Relaxed crystal structures

Hf4TaC4 (I4/m), relaxed in r2SCAN:
{"group": "I4/m", "cell": {"a": 7.229, "c": 4.644}, "sites": [["Hf", "8h", 0.1916, 0.392, 0], ["Ta", "2a", 0, 0, 0], ["C", "8h", 0.0955, 0.7064, 0]]}

Zr4TaC4 (I4/m), relaxed in r2SCAN:
{"group": "I4/m", "cell": {"a": 7.302, "c": 4.737}, "sites": [["Zr", "8h", 0.192, 0.3921, 0], ["Ta", "2a", 0, 0, 0], ["C", "8h", 0.0935, 0.7095, 0]]}

Zr4TaC4 (I4/m), relaxed in PBEsol:
{"group": "I4/m", "cell": {"a": 7.25, "c": 4.68}, "sites": [["Zr", "8h", 0.1926, 0.3928, 0], ["Ta", "2a", 0, 0, 0], ["C", "8h", 0.0937, 0.7088, 0]]}
